Relaxed structures from a DFT study of an O vacancy near the interface of amorphous Al2O3 on amorphous InGaZnO4

They can include metastable forms and reference structures, such as a clean host or a free molecule. Learned potentials proposed many of the starting structures, and made any amorphous part.

A reaction's end (Al52Ga20HIn20O157Zn20, charge +1), relaxed in r2SCAN:
270
Lattice="11 0 0 0 11 0 0 0 25.6374" pbc="T T T"
O 7.588 9.485 0.223
O 0.293 9.92 0.242
Ga 8.307 3.755 0.326
In 2.586 3.953 0.503
Zn 6.975 0.258 0.708
Zn 3.577 0.543 0.701
O 5.713 7.184 0.653
Ga 5.704 5.301 1.081
O 8.977 5.334 1.097
In 3.589 7.516 1.086
O 1.404 7.725 1.142
In 9.424 9.096 1.058
O 5.873 3.235 1.179
In 10.959 6.15 1.187
O 3.851 5.387 1.328
O 9.098 2.666 1.614
O 3.352 9.815 1.605
O 0.42 0.973 1.75
O 3.103 2.21 1.65
Zn 0.001 2.897 1.652
Zn 1.474 9.65 1.849
O 0.939 4.478 2.188
O 5.824 0.296 2.357
O 9.642 7.552 2.541
O 8.786 10.619 2.452
Ga 5.794 2.128 2.58
O 6.399 5.564 2.869
Zn 8.446 5.824 2.953
Ga 10.361 0.315 3.086
O 4.3 7.702 3.097
Ga 2.843 2.036 3.444
Zn 8.851 2.893 3.511
O 0.39 9.738 3.494
In 4.27 9.887 3.501
O 1.04 6.723 3.713
O 7.16 2.105 3.826
O 4.593 2.7 3.895
Zn 4.977 4.713 3.967
Ga 1.333 4.881 3.98
Ga 10.727 7.993 3.98
In 7.369 10.935 4.13
O 2.91 0.375 4.173
O 9.354 4.566 4.26
Zn 2.864 7.13 4.267
In 6.033 7.333 4.296
O 1.627 3.015 4.363
O 10.098 1.479 4.487
O 6.022 9.4 4.476
O 3.198 5.202 4.576
O 7.928 6.914 5.003
Zn 1.589 10.208 5.029
O 2.941 8.846 5.122
Ga 5.713 2.446 5.503
O 6.162 4.256 5.53
O 8.758 10.076 5.474
Zn 0.116 2.959 5.651
O 10.65 8.145 5.782
O 6.588 0.919 5.945
O 0.839 4.915 5.907
In 8.267 5.006 5.958
O 5.051 6.84 6.127
In 2.784 4.069 6.394
In 9.751 0.56 6.482
O 4.14 2.358 6.593
In 8.654 8.256 6.589
Zn 0.272 6.542 6.733
O 0.808 10.769 6.72
In 3.86 8.304 6.925
O 9.714 2.643 7.028
Zn 2.735 0.945 7.068
O 1.489 2.53 7.164
O 4.13 10.412 7.294
Zn 5.635 5.399 7.358
O 9.389 6.319 7.388
O 1.729 7.69 7.599
In 6.329 10.84 7.659
O 7.412 4.443 7.788
O 7.018 8.835 7.784
Ga 0.79 9.3 7.863
O 8.409 0.435 8.144
O 3.984 4.531 8.059
In 8.061 2.57 8.502
O 6.051 1.893 8.65
Ga 4.382 2.721 8.558
O 10.09 9.073 8.596
In 0.22 3.057 8.762
Zn 8.514 5.531 9.013
O 4.168 8.339 9.038
O 3.299 1.176 9.104
Ga 3.845 10.238 9.198
O 5.912 6.121 9.258
O 1.925 9.775 9.326
O 10.905 1.154 9.573
O 9.421 3.83 9.633
Zn 2.23 7.625 9.563
In 6.273 8.16 9.621
O 5.662 10.399 9.818
O 1.655 3.904 9.985
In 9.322 10.942 9.987
Zn 1.613 0.531 10.082
Ga 9.96 7.922 10.093
O 8.29 7.096 10.194
Ga 4.647 5.284 10.285
O 0.456 6.945 10.348
O 4.498 3.415 10.392
Zn 6.086 1.289 10.543
O 8.04 1.53 10.599
O 3.168 6.415 10.741
Ga 2.829 3.011 11.179
O 9.731 9.373 11.284
In 1.172 5.353 11.548
O 2.156 1.388 11.685
In 9.206 2.884 11.668
O 3.376 9.345 11.816
Zn 7.476 6.326 11.89
Ga 4.209 7.508 11.946
O 5.402 5.927 11.983
O 5.896 8.476 11.956
O 5.244 1.188 12.243
O 10.943 3.701 12.251
O 8.069 4.557 12.312
Zn 5.02 10.302 12.324
O 2.755 4.244 12.518
O 10.082 1.1 12.763
Ga 0.919 1.241 13.023
Ga 9.786 8.904 13.067
O 8.291 7.72 13.207
Ga 2.287 9.12 13.309
Zn 4.24 4.968 13.395
O 0.548 8.279 13.393
O 3.274 7.333 13.503
O 0.59 5.633 13.614
Ga 5.891 1.996 13.708
Ga 6.688 8.438 13.759
O 7.766 2.311 13.889
O 5.714 3.817 13.91
Al 7.482 4.117 13.879
O 1.51 10.741 13.912
Al 0.161 3.999 14.02
O 6.262 10.192 14.07
O 1.06 2.517 14.29
Al 0.655 6.993 14.628
O 9.478 9.909 14.556
In 9.267 1.017 14.749
H 9.556 3.871 14.72
O 7.457 5.515 14.99
O 3.101 9.223 15.098
O 5.75 7.585 15.218
Al 3.639 7.504 15.322
O 5.309 1.437 15.398
O 4.117 5.689 15.353
O 10.2 7.228 15.571
O 1.968 6.769 15.739
Al 1.932 10.425 15.654
Al 6.179 10.912 15.682
Al 5.815 5.691 15.831
O 3.053 3.397 15.86
O 0.623 4.251 16.036
Al 8.634 6.481 16
Al 9.826 8.963 16.022
Al 1.396 2.5 16.054
Al 2.45 5.051 16.09
O 7.83 0.279 16.219
O 2.226 0.984 16.325
O 10.493 1.904 16.309
O 8.188 8.235 16.331
Al 4.581 2.752 16.43
O 0.446 9.663 16.386
Al 9.869 3.549 16.733
O 5.763 4.081 16.743
O 5.524 9.731 16.797
Al 6.522 8.212 16.926
O 8.953 5.102 17.086
O 8.112 2.785 17.203
O 6.694 6.367 17.334
O 3.966 7.646 17.291
Al 7.311 4.298 17.584
O 2.72 10.144 17.702
Al 7.92 1.133 17.769
O 4.282 1.93 17.946
O 2.514 5.202 17.858
Al 4.185 9.295 17.856
O 1.502 2.569 18.069
Al 0.975 9.572 18.104
Al 2.624 1.036 18.162
Al 2.745 6.865 18.347
O 10.304 3.482 18.531
O 6.497 0.528 18.635
O 1.376 7.925 18.558
O 10.204 9.083 18.609
Al 1.186 4.296 18.686
O 6.766 8.481 18.701
O 9.35 0.81 18.758
Al 10.905 1.789 18.779
O 0.88 0.204 18.866
O 0.121 5.712 18.906
Al 7.223 6.769 19.132
O 7.509 4.712 19.298
Al 9.463 5.021 19.27
O 8.959 6.803 19.315
Al 10.709 7.416 19.288
Al 5.125 1.497 19.481
O 4.567 9.326 19.63
Al 9.496 10.298 19.683
Al 6.395 9.951 19.791
O 3.337 0.866 19.904
O 3.475 6.724 19.953
O 5.966 6.359 20.32
O 1.911 4.228 20.368
O 0.471 1.914 20.514
O 6.008 2.787 20.454
O 8.001 10.177 20.516
Al 4.868 7.743 20.746
Al 1.005 0.181 20.761
Al 6.166 4.603 20.791
O 5.578 0.333 20.874
O 2.076 9.733 20.855
O 9.792 4.685 20.982
O 0.12 7.453 21.016
Al 3.773 10.444 20.966
Al 2.976 5.471 21.083
O 10.454 10.388 21.114
O 6.231 8.751 21.444
Al 1.338 3.002 21.527
O 4.401 4.559 21.64
Al 6.613 1.64 21.83
Al 1.675 8.162 21.791
Al 0.079 5.774 21.855
O 3.642 8.249 22.007
Al 7.603 9.604 22.145
O 1.854 6.282 22.175
O 8.277 2.333 22.263
O 7.199 4.855 22.299
Al 8.872 4.184 22.419
O 2.725 2.445 22.524
O 1.037 0.448 22.565
O 0.488 3.998 22.669
O 3.892 10.921 22.773
Al 4.17 3.369 22.936
Al 10.62 10.238 22.902
O 6.993 0.091 23.007
O 9.073 9.074 23.003
O 5.631 2.392 23.135
O 9.799 5.936 23.116
Al 2.503 0.845 23.337
O 0.776 8.845 23.286
O 5.034 6.429 23.585
Al 4.162 7.904 23.641
Al 6.59 5.759 23.712
Al 9.291 7.461 23.783
Al 5.368 10.823 23.766
Al 8.726 1.724 23.887
O 10.018 0.535 24.199
O 9.332 3.54 24.21
O 7.589 7.164 24.198
O 5.38 9.114 24.253
Al 0.113 3.951 24.356
O 4.083 3.482 24.699
O 2.845 8.047 24.771
O 2.173 0.541 24.994
Al 5.735 2.645 25.032
Al 1.061 8.393 25.026
O 6.711 4.605 25.094
O 5.217 0.812 25.244
O 7.522 1.951 25.191
O 1.009 5.167 25.233
O 10.278 7.669 25.246
Al 6.577 8.223 25.213
O 0.604 2.587 25.356
Al 0.464 0.753 25.518

A reaction's end (Al52Ga20HIn20O157Zn20, charge +1), relaxed in r2SCAN:
270
Lattice="11 0 0 0 11 0 0 0 25.6374" pbc="T T T"
O 7.572 9.483 0.244
O 0.301 9.933 0.215
Ga 8.3 3.74 0.324
In 2.568 3.962 0.496
Zn 3.584 0.582 0.729
O 5.704 7.175 0.664
Zn 6.99 0.266 0.761
Ga 5.693 5.296 1.088
O 8.951 5.335 1.073
In 3.58 7.511 1.123
In 9.423 9.129 1.056
O 5.862 3.257 1.179
In 10.935 6.161 1.165
O 1.404 7.737 1.153
O 3.84 5.385 1.333
O 9.095 2.683 1.64
O 0.396 0.989 1.746
O 3.097 2.231 1.692
Zn 0.004 2.923 1.667
O 3.32 9.902 1.698
Zn 1.448 9.675 1.83
O 0.92 4.53 2.177
O 5.818 0.356 2.403
O 8.741 10.67 2.422
O 9.626 7.556 2.52
Ga 5.783 2.188 2.602
O 6.39 5.585 2.882
Zn 8.426 5.836 2.925
Ga 10.31 0.367 3.081
O 4.274 7.73 3.117
O 0.338 9.769 3.448
Ga 2.845 2.101 3.486
Zn 8.859 2.947 3.534
In 4.216 9.936 3.579
O 1.059 6.766 3.751
O 7.141 2.211 3.865
O 4.593 2.787 3.912
Zn 4.981 4.783 4.014
Ga 1.317 4.922 3.979
Ga 10.7 8.001 3.954
In 7.325 10.979 4.129
O 1.544 3.055 4.292
O 9.358 4.634 4.259
In 6.031 7.389 4.298
O 2.904 0.507 4.425
Zn 2.879 7.169 4.355
O 10.047 1.512 4.501
O 5.983 9.441 4.487
O 3.187 5.227 4.597
O 7.92 7.003 5.019
Zn 1.466 10.145 5.015
O 2.952 8.931 5.141
O 8.726 10.098 5.425
Ga 5.785 2.537 5.49
O 6.21 4.357 5.612
Zn 0.137 2.949 5.662
O 10.683 8.23 5.74
O 6.468 0.909 5.891
O 0.846 4.94 5.934
In 8.304 5.122 5.966
O 4.992 6.904 6.108
In 2.782 4.183 6.448
In 9.684 0.54 6.507
Zn 2.884 0.982 6.526
O 4.184 2.514 6.556
In 8.661 8.347 6.626
Zn 0.335 6.633 6.689
O 0.725 10.814 6.668
O 1.602 2.454 7.044
In 3.925 8.433 6.972
O 9.829 2.602 7.132
O 9.453 6.406 7.307
O 4.051 10.579 7.341
Zn 5.691 5.521 7.373
O 1.814 7.777 7.538
O 6.897 8.929 7.729
In 6.276 10.963 7.707
Ga 0.779 9.331 7.774
O 7.575 4.55 7.888
O 8.332 0.539 8.14
O 4.013 4.631 8.106
O 10.052 9.075 8.39
O 6.054 1.984 8.539
In 8.088 2.643 8.491
Ga 4.384 2.781 8.49
In 0.393 2.627 8.732
Zn 8.83 5.613 8.988
O 4.127 8.533 9.1
O 5.874 6.3 9.208
Ga 3.691 10.487 9.236
O 3.353 1.386 9.347
O 1.809 9.903 9.295
Zn 2.309 7.801 9.573
O 10.071 4.184 9.684
In 6.316 8.334 9.654
O 1.898 3.558 9.886
O 5.499 10.608 9.943
O 10.48 1.248 9.995
O 0.476 7.1 10.037
Ga 9.971 8.164 10.011
Ga 4.652 5.3 10.156
O 8.409 7.15 10.179
In 8.638 10.977 10.266
O 4.648 3.438 10.375
Zn 5.978 1.743 10.593
O 7.91 2.112 10.58
In 0.93 5.219 10.586
Zn 0.776 10.903 10.563
O 3.091 6.302 10.696
Ga 3.027 2.421 10.959
O 10.392 9.443 11.349
In 9.575 3.025 11.543
O 1.826 1.141 11.664
Zn 7.571 6.295 11.797
O 3.254 9.234 11.81
O 5.414 5.936 11.88
Ga 4.178 7.501 11.856
O 5.842 8.491 11.878
Zn 5.009 10.351 12.035
O 4.754 1.287 12.097
O 0.302 4.1 12.204
O 8.242 4.534 12.336
O 3.171 3.45 12.785
O 9.981 1.297 12.868
Ga 9.944 8.762 13.017
O 8.304 7.785 13.06
Ga 0.812 1.034 13.163
Al 1.516 3.798 13.404
Zn 4.257 5.211 13.357
O 0.634 7.916 13.443
Ga 2.269 8.966 13.351
O 3.427 7.209 13.523
Ga 4.641 2.351 13.562
Ga 6.684 8.495 13.642
O 5.681 3.827 13.75
Al 7.392 4.166 13.794
O 6.201 10.247 13.893
O 1.352 10.524 14
O 1.082 2.414 14.322
O 1.551 5.208 14.363
O 9.585 9.814 14.495
O 8.134 2.786 14.637
In 9.273 0.915 14.809
Al 0.799 6.74 14.771
O 7.405 5.564 14.896
O 3.161 9.212 15.05
O 5.064 1.52 15.232
O 5.796 7.646 15.188
O 4.163 5.686 15.392
Al 3.741 7.524 15.373
H 7.757 2.712 15.545
O 10.212 7.015 15.502
Al 6.031 10.998 15.473
Al 1.942 10.312 15.744
O 3.011 3.36 15.852
Al 5.848 5.706 15.856
Al 9.914 8.799 15.917
Al 2.449 5.068 16.025
Al 8.587 6.399 16.012
O 2.055 6.934 15.984
O 7.683 0.313 16.112
Al 1.309 2.458 16.137
O 2.153 0.924 16.348
O 10.449 1.862 16.299
O 8.272 8.198 16.31
O 0.447 9.529 16.445
Al 4.527 2.754 16.489
O 0.591 4.135 16.588
O 5.776 4.052 16.722
O 5.522 9.808 16.703
Al 9.886 3.445 16.922
Al 6.57 8.288 16.856
O 8.874 4.931 16.974
O 8.02 2.644 17.288
O 6.775 6.381 17.286
O 4.118 7.662 17.308
Al 7.295 4.188 17.63
O 2.716 10.062 17.677
Al 7.87 0.979 17.778
O 2.63 5.164 17.828
Al 4.258 9.322 17.854
O 4.271 1.867 17.961
Al 2.585 0.957 18.203
O 1.468 2.441 18.178
Al 0.962 9.47 18.178
Al 2.805 6.849 18.263
Al 1.198 4.27 18.494
O 1.401 7.833 18.615
O 6.795 8.503 18.649
O 6.462 0.432 18.674
O 9.343 0.662 18.722
O 10.141 3.329 18.695
O 10.234 8.978 18.712
O 0.879 0.111 18.93
Al 10.881 1.704 18.91
O 0.071 5.607 18.888
Al 7.228 6.777 19.089
O 7.498 4.647 19.313
O 8.952 6.716 19.311
Al 10.722 7.31 19.312
Al 9.447 4.928 19.377
Al 5.104 1.429 19.515
O 4.587 9.297 19.637
Al 9.501 10.199 19.729
Al 6.4 9.908 19.833
O 3.349 0.772 19.916
O 3.5 6.708 19.918
O 1.898 4.198 20.29
O 5.982 6.338 20.278
O 5.986 2.744 20.457
O 0.459 1.828 20.614
O 8.002 10.143 20.56
Al 4.868 7.697 20.737
Al 1.002 0.105 20.829
Al 6.155 4.577 20.778
O 5.581 0.292 20.924
O 2.065 9.662 20.869
Al 2.967 5.432 21.002
O 0.099 7.369 21.045
Al 3.771 10.352 21.016
O 9.781 4.651 21.072
O 10.44 10.341 21.17
O 6.247 8.701 21.444
Al 1.364 3.004 21.486
O 4.395 4.539 21.612
Al 6.592 1.611 21.843
Al 1.665 8.1 21.791
Al 0.101 5.723 21.912
O 3.668 8.261 22.003
O 1.898 6.252 22.151
Al 7.596 9.572 22.185
O 8.249 2.305 22.273
O 7.179 4.84 22.298
O 2.735 2.404 22.49
Al 8.823 4.129 22.456
O 1.059 0.341 22.631
O 0.565 3.994 22.676
O 3.894 10.89 22.812
Al 4.157 3.358 22.924
O 7.005 0.074 23.048
O 9.064 9.043 23.048
Al 10.617 10.187 22.951
O 5.619 2.378 23.145
O 9.846 5.896 23.202
O 0.761 8.762 23.296
Al 2.515 0.835 23.358
O 5.022 6.418 23.58
Al 4.168 7.903 23.645
Al 6.576 5.749 23.713
Al 9.299 7.429 23.816
Al 5.374 10.816 23.803
Al 8.699 1.681 23.893
O 10.009 0.523 24.216
O 9.329 3.506 24.199
O 7.587 7.141 24.212
Al 0.104 3.977 24.343
O 5.397 9.1 24.257
O 4.061 3.471 24.692
O 2.867 8.07 24.799
O 2.186 0.59 25.027
Al 5.727 2.652 25.034
Al 1.071 8.381 25.038
O 6.697 4.585 25.079
O 7.518 1.952 25.212
O 1.008 5.192 25.22
Al 6.582 8.209 25.229
O 5.223 0.813 25.275
O 10.27 7.679 25.281
O 0.597 2.618 25.364
Al 0.464 0.778 25.517

A reaction's end (Al52Ga20HIn20O157Zn20, charge +1), relaxed in HSE06:
270
Lattice="11 0 0 0 11 0 0 0 25.6374" pbc="T T T"
O 7.591 9.47 0.238
O 0.263 9.911 0.238
Ga 8.302 3.739 0.32
In 2.596 3.962 0.511
O 5.705 7.193 0.632
Zn 6.901 0.225 0.668
Zn 3.558 0.551 0.684
Ga 5.702 5.315 1.081
O 9.001 5.316 1.063
In 10.97 6.133 1.142
In 3.591 7.529 1.074
O 1.403 7.713 1.114
In 9.417 9.08 1.079
O 5.875 3.227 1.187
O 3.851 5.406 1.307
O 3.083 2.217 1.644
O 9.079 2.678 1.638
Zn 10.99 2.887 1.637
O 3.352 9.81 1.592
O 0.39 0.955 1.748
Zn 1.474 9.649 1.819
O 0.935 4.475 2.184
O 5.796 0.3 2.316
O 9.685 7.517 2.521
Ga 5.829 2.11 2.584
O 8.825 10.542 2.555
O 6.409 5.581 2.864
Zn 8.463 5.78 2.913
Ga 10.39 0.296 3.129
O 4.346 7.716 3.078
Ga 2.885 2.033 3.443
O 0.434 9.719 3.487
In 4.313 9.897 3.461
Zn 8.867 2.84 3.552
O 1.116 6.71 3.708
O 7.168 2.04 3.853
O 4.633 2.687 3.9
Ga 10.789 7.96 3.942
Zn 5.024 4.698 3.993
Ga 1.382 4.867 3.97
O 2.959 0.37 4.16
In 7.441 10.928 4.226
O 9.305 4.552 4.259
Zn 2.931 7.123 4.271
In 6.069 7.364 4.295
O 1.662 3.003 4.353
O 6.064 9.426 4.434
O 10.116 1.449 4.538
O 3.237 5.182 4.593
O 7.932 6.947 5.045
Zn 1.639 10.184 5.003
O 3.015 8.849 5.114
Ga 5.743 2.425 5.527
O 6.191 4.235 5.551
O 8.773 10.12 5.639
Zn 0.152 2.905 5.655
O 10.681 8.12 5.731
O 0.867 4.886 5.886
In 8.267 5.042 5.95
O 6.661 0.946 6.042
O 5.085 6.839 6.114
In 2.807 4.058 6.397
O 4.163 2.364 6.601
In 8.723 8.254 6.631
In 9.802 0.529 6.679
Zn 0.317 6.533 6.693
O 0.881 10.76 6.708
In 3.929 8.317 6.912
Zn 2.788 0.928 7.042
O 9.759 2.604 7.096
O 1.526 2.538 7.18
O 4.232 10.396 7.296
Zn 5.655 5.387 7.36
O 9.435 6.295 7.358
O 1.811 7.671 7.545
In 6.437 10.844 7.744
O 7.459 4.451 7.793
O 7.058 8.828 7.821
Ga 0.843 9.257 7.804
O 4.005 4.512 8.084
O 8.457 0.461 8.375
O 10.125 8.995 8.422
In 8.08 2.602 8.557
Ga 4.372 2.707 8.59
O 6.06 1.943 8.712
In 0.245 3.052 8.761
Zn 8.584 5.548 8.986
O 4.208 8.326 9.041
O 3.327 1.148 9.064
Ga 3.902 10.226 9.171
O 5.892 6.109 9.266
O 1.973 9.754 9.272
O 10.946 1.133 9.511
Zn 2.272 7.665 9.531
In 6.296 8.136 9.624
O 9.49 3.877 9.662
O 5.682 10.404 9.857
Zn 1.656 0.515 9.999
O 1.69 3.957 9.951
Ga 9.914 8.007 9.979
Ga 4.597 5.268 10.231
O 0.423 7.03 10.216
O 8.294 7.091 10.187
In 9.352 0.204 10.365
O 4.388 3.419 10.462
Zn 6.074 1.329 10.582
O 8.006 1.759 10.699
O 3.11 6.379 10.747
Ga 2.721 3.038 11.242
O 9.708 9.382 11.247
In 1.086 5.452 11.353
O 2.163 1.348 11.634
In 9.27 3.051 11.738
O 3.374 9.297 11.818
Zn 7.479 6.306 11.92
Ga 4.203 7.467 11.946
O 5.346 5.86 11.961
O 5.891 8.41 11.963
O 0.165 3.582 12.12
O 5.258 1.161 12.28
Zn 5.01 10.272 12.317
O 8.192 4.63 12.495
O 10.068 1.003 12.565
O 2.625 4.141 12.756
Ga 0.899 1.089 12.925
Ga 9.786 8.853 13.03
O 8.274 7.729 13.191
Ga 2.284 9.046 13.313
Zn 4.313 4.871 13.393
O 0.536 5.666 13.365
O 0.523 8.239 13.388
O 3.279 7.322 13.501
Ga 5.96 1.979 13.71
Al 0.952 3.978 13.708
O 7.834 2.24 13.837
Ga 6.674 8.414 13.773
O 5.832 3.791 13.949
O 1.481 10.649 13.882
Al 7.634 4.082 14.06
O 6.267 10.167 14.069
O 1.038 2.307 14.224
O 9.486 9.897 14.511
Al 0.627 6.878 14.563
In 9.292 0.986 14.704
H 9.186 3.84 15.042
O 7.427 5.571 15.046
O 3.1 9.214 15.096
O 5.748 7.593 15.244
O 4.132 5.68 15.323
Al 3.618 7.494 15.316
O 5.362 1.424 15.4
O 10.187 7.169 15.53
O 0.872 4.292 15.614
Al 1.908 10.396 15.639
O 1.964 6.742 15.665
Al 6.192 10.885 15.678
O 3.117 3.341 15.82
Al 5.806 5.717 15.859
Al 1.381 2.505 15.981
Al 2.512 5.022 16.041
Al 8.636 6.454 16.042
Al 9.838 8.917 15.957
O 7.839 0.273 16.215
O 2.159 0.963 16.312
O 10.442 1.947 16.258
Al 4.616 2.72 16.429
O 8.213 8.211 16.36
O 0.419 9.639 16.38
Al 9.586 3.448 16.719
O 5.72 4.104 16.772
O 5.527 9.717 16.803
Al 6.536 8.208 16.948
O 8.886 5.098 17.183
O 7.965 2.771 17.301
O 3.93 7.633 17.275
O 6.646 6.372 17.39
Al 7.217 4.334 17.665
O 2.701 10.135 17.685
Al 7.874 1.09 17.784
O 2.471 5.192 17.812
Al 4.166 9.282 17.837
O 4.265 1.9 17.935
O 1.468 2.595 18.003
Al 2.593 1.03 18.129
Al 0.953 9.564 18.099
Al 2.714 6.849 18.327
O 10.264 3.476 18.458
O 1.354 7.913 18.541
O 6.46 0.5 18.646
O 10.21 9.084 18.645
O 9.338 0.805 18.732
Al 10.89 1.796 18.74
Al 1.169 4.292 18.679
O 6.756 8.485 18.72
O 0.869 0.216 18.835
O 0.104 5.703 18.898
Al 9.442 5.025 19.236
Al 7.206 6.781 19.175
O 8.945 6.805 19.322
Al 10.695 7.415 19.292
O 7.461 4.733 19.359
Al 5.09 1.487 19.482
O 4.539 9.323 19.618
Al 9.481 10.305 19.681
Al 6.367 9.949 19.802
O 3.299 0.867 19.889
O 3.456 6.711 19.929
O 1.904 4.223 20.351
O 5.942 6.377 20.357
O 0.468 1.93 20.469
O 5.97 2.788 20.452
O 7.983 10.191 20.509
Al 0.994 0.194 20.734
Al 4.84 7.753 20.736
Al 6.14 4.612 20.816
O 2.051 9.733 20.844
O 5.541 0.339 20.876
Al 3.743 10.448 20.949
O 9.777 4.678 20.955
O 0.108 7.449 21.012
Al 2.959 5.472 21.073
O 10.438 10.415 21.105
O 6.204 8.778 21.432
Al 1.325 2.997 21.512
O 4.378 4.564 21.651
Al 6.59 1.653 21.822
Al 0.06 5.766 21.834
Al 1.655 8.161 21.783
O 3.616 8.239 21.997
Al 7.587 9.617 22.134
O 8.255 2.34 22.25
O 1.832 6.275 22.158
O 7.183 4.854 22.313
Al 8.862 4.193 22.405
O 1.019 0.473 22.536
O 2.707 2.453 22.527
O 0.462 3.988 22.648
O 3.859 10.918 22.758
Al 4.154 3.369 22.94
Al 10.607 10.251 22.885
O 6.977 0.102 22.991
O 9.057 9.076 22.981
O 5.612 2.393 23.132
O 9.779 5.937 23.088
Al 2.478 0.847 23.326
O 0.762 8.859 23.274
O 5.037 6.45 23.585
Al 4.156 7.917 23.631
Al 6.583 5.764 23.723
Al 5.347 10.836 23.729
Al 9.287 7.465 23.765
Al 8.708 1.729 23.869
O 9.998 0.532 24.176
O 9.319 3.538 24.194
O 7.588 7.169 24.189
O 5.381 9.13 24.234
Al 0.105 3.92 24.339
O 4.076 3.483 24.701
O 2.841 8.061 24.76
O 2.142 0.53 24.98
Al 5.727 2.65 25.032
Al 1.048 8.399 25.012
O 6.699 4.614 25.107
O 5.197 0.814 25.214
O 7.511 1.956 25.179
O 1.016 5.12 25.219
O 10.275 7.666 25.227
Al 6.573 8.227 25.194
O 0.561 2.56 25.347
Al 0.435 0.74 25.514
